Relaxed surfaces of CaSnSSe (R3m)

Miller indices refer to the conventional cell with roughly a = 4.1 Å, c = 20.3 Å. A slab's termination, or an adsorbate's site, needn't be the most stable one. Unless it was free, the lattice is the bulk crystal's, which may come from another functional.

A (0001) slab (4 Ca, 4 S, 4 Se and 4 Sn atoms), relaxed in r2SCAN+rVV10 with the first 6 atoms held:
16
Lattice="4.1346 0 0 0 7.1613 0 0 0 28.7171" pbc="T T F"
Se 0 0 12.563
Se 2.067 3.581 12.563
Sn 0 2.387 14.359
Sn 2.067 5.968 14.359
S 2.067 1.194 16.115
S 0 4.774 16.115
Sn 0 0.229 7.906
S 2.067 6.144 9.201
S 0 2.267 9.326
Ca 0 4.732 10.779
Ca 2.067 1.225 10.879
Ca 2.067 3.608 17.686
Ca 0 7.134 17.692
Se 2.067 5.989 19.371
Se 0 2.325 19.464
Sn 2.067 0.994 20.815

A (11-20) slab (7 Ca, 7 S, 7 Se and 7 Sn atoms), relaxed in r2SCAN+rVV10:
28
Lattice="7.1613 0 0 2.3871 6.8486 0 0 0 27.4238" pbc="T T F"
Se 2.365 1.795 7.508
Ca 0.029 0.065 7.636
Sn 4.535 3.439 7.62
S 7.385 5.368 7.62
Sn 8.303 3.703 9.358
S 3.653 5.244 9.429
Se 5.902 1.872 9.473
Ca 6.01 6.842 9.511
Ca 0.033 0.011 11.648
Se 2.435 1.687 11.667
Sn 4.656 3.436 11.724
S 7.242 5.369 11.681
Se 5.966 1.766 13.712
Sn 8.306 3.67 13.712
S 3.55 5.284 13.712
Ca 5.978 6.823 13.712
Sn 4.656 3.436 15.7
S 7.242 5.369 15.743
Ca 0.033 0.011 15.776
Se 2.435 1.687 15.757
Ca 6.01 6.842 17.913
Se 5.902 1.872 17.951
S 3.653 5.244 17.994
Sn 8.303 3.703 18.066
Ca 0.029 0.065 19.787
Sn 4.535 3.439 19.803
S 7.385 5.368 19.804
Se 2.365 1.795 19.916

A (0001) slab (2 Ca, 2 S, 2 Se and 2 Sn atoms), relaxed in r2SCAN+rVV10 with the first 4 atoms held:
8
Lattice="4.1346 0 0 -2.0673 3.5807 0 0 0 26.961" pbc="T T F"
Se 2.067 1.194 10.806
Sn 0 0 12.602
S 0 2.387 14.359
Ca 2.067 1.194 15.895
S 0 0 7.705
Ca 0 2.387 8.815
Se 0 0 17.861
Sn 0 2.387 19.372

A (0001) slab (2 Ca, 2 S, 2 Se and 2 Sn atoms), relaxed in r2SCAN+rVV10 with the first 4 atoms held:
8
Lattice="4.1346 0 0 -2.0673 3.5807 0 0 0 26.961" pbc="T T F"
Se 2.067 1.194 10.806
Sn 0 0 12.602
S 0 2.387 14.359
Ca 2.067 1.194 15.895
S 0 0 7.68
Ca 0 2.387 8.805
Se 0 0 17.796
Sn 0 2.387 19.549

A (10-14) slab (5 Ca, 5 S, 5 Se and 5 Sn atoms), relaxed in r2SCAN+rVV10 with the first 4 atoms held:
20
Lattice="4.1346 0 0 0 8.3484 0 0 0 26.8697" pbc="T T F"
S 0 0.113 13.385
Sn 2.067 6.338 13.41
Ca 2.067 2.056 13.485
Se 0 4.182 13.458
Se 0 0.103 7.561
Sn 2.067 2.151 7.592
S 0 4.467 7.668
Ca 2.067 6.34 7.7
Sn 0 4.4 10.317
Se 2.067 2.152 10.377
Ca 0 0.046 10.52
S 2.067 6.453 10.456
Ca 0 4.132 16.411
Se 2.067 6.257 16.38
Sn 0 8.328 16.52
S 2.067 2.213 16.555
Sn 2.067 2.225 19.216
S 0 4.235 19.2
Ca 2.067 6.169 19.232
Se 0 8.242 19.314

A (10-17) slab (14 Ca, 14 S, 14 Se and 14 Sn atoms), relaxed in r2SCAN+rVV10 with the first 26 atoms held:
56
Lattice="8.2692 0 0 -2.0673 10.8031 0 0 0 30.9096" pbc="T T F"
Sn 2.067 1.337 12.05
Sn 6.202 1.337 12.05
Se 2.067 10.079 12.682
Se 6.202 10.079 12.682
Ca 0 8.04 13.286
Ca 4.135 8.04 13.286
S 2.067 6.143 13.718
S 6.202 6.143 13.718
Sn 0 4.107 14.32
Sn 4.135 4.107 14.32
Se 2.067 2.045 14.952
Se 6.202 2.045 14.952
Ca 0 0.006 15.556
Ca 4.135 0.006 15.556
S 0 8.912 15.988
S 4.135 8.912 15.988
Sn 2.067 6.876 16.59
Sn 6.202 6.876 16.59
Se 0 4.814 17.222
Se 4.135 4.814 17.222
Ca 2.067 2.776 17.826
Ca 6.202 2.776 17.826
S 0 0.878 18.258
S 4.135 0.878 18.258
Sn 0 9.645 18.86
Sn 4.135 9.645 18.86
Sn -0.008 6.185 7.781
Se 6.315 4.419 8.187
Se 1.976 4.471 8.205
Ca 0.029 2.477 8.924
Ca 4.141 2.645 8.868
S 2.208 0.72 9.384
S 6.109 0.658 9.379
Sn 2.066 9.633 9.801
Sn 6.055 9.22 9.952
Se -0.042 7.272 10.423
Se 4.158 7.367 10.485
Ca 2.084 5.305 10.996
Ca 6.178 5.278 10.99
S 4.129 3.396 11.525
S 0.006 3.372 11.555
Se 2.051 7.616 19.406
Se 6.203 7.578 19.469
Ca -0.052 5.484 20.07
Ca 4.153 5.554 20.054
S 6.106 3.537 20.448
S 2.103 3.753 20.549
Sn 4.308 1.687 20.943
Sn 0.014 1.37 21.044
Se -0.134 10.247 21.732
Se 4.182 10.336 21.712
Ca 2.025 8.348 22.154
Ca 6.198 8.12 22.259
S 0.158 6.406 22.684
S 3.946 6.472 22.691
Sn 2.08 4.747 23.085
